Relaxed structures: CrMn2Pd

In CrMn2Pd, every Mn atom was replaced by Fe, Cu or Hf. Each began in the structure of CrMn2Pd, and the atoms and the lattice relaxed within its symmetry.

CrMn2Pd (Fm-3m), spin-polarized, relaxed in PBEsol (VASP) (doubtful):
{"group": "Fm-3m", "cell": {"a": 5.945}, "sites": [["Cr", "4a", 0, 0, 0], ["Mn", "8c", 0.25, 0.25, 0.25], ["Pd", "4b", 0, 0, 0.5]]}

CrMn2Pd (Fm-3m), spin-polarized, relaxed in LDA (GPAW) (doubtful):
{"group": "Fm-3m", "cell": {"a": 5.807}, "sites": [["Cr", "4a", 0, 0, 0], ["Mn", "8c", 0.25, 0.25, 0.25], ["Pd", "4b", 0, 0, 0.5]]}

CrCu2Pd (Fm-3m), spin-polarized, not the ground state, unstable to distortion according to a learned potential, relaxed in LDA (GPAW):
{"group": "Fm-3m", "cell": {"a": 5.848}, "sites": [["Cr", "4a", 0, 0, 0], ["Cu", "8c", 0.25, 0.25, 0.25], ["Pd", "4b", 0, 0, 0.5]]}

CrCu2Pd (Fm-3m), spin-polarized, not the ground state, unstable to distortion according to a learned potential, relaxed in r2SCAN (VASP):
{"group": "Fm-3m", "cell": {"a": 5.997}, "sites": [["Cr", "4a", 0, 0, 0], ["Cu", "8c", 0.25, 0.25, 0.25], ["Pd", "4b", 0, 0, 0.5]]}

CrHf2Pd (Fm-3m), relaxed in LDA (GPAW):
{"group": "Fm-3m", "cell": {"a": 6.367}, "sites": [["Cr", "4a", 0, 0, 0], ["Hf", "8c", 0.25, 0.25, 0.25], ["Pd", "4b", 0, 0, 0.5]]}

CrHf2Pd (Fm-3m), relaxed in r2SCAN (VASP):
{"group": "Fm-3m", "cell": {"a": 6.472}, "sites": [["Cr", "4a", 0, 0, 0], ["Hf", "8c", 0.25, 0.25, 0.25], ["Pd", "4b", 0, 0, 0.5]]}
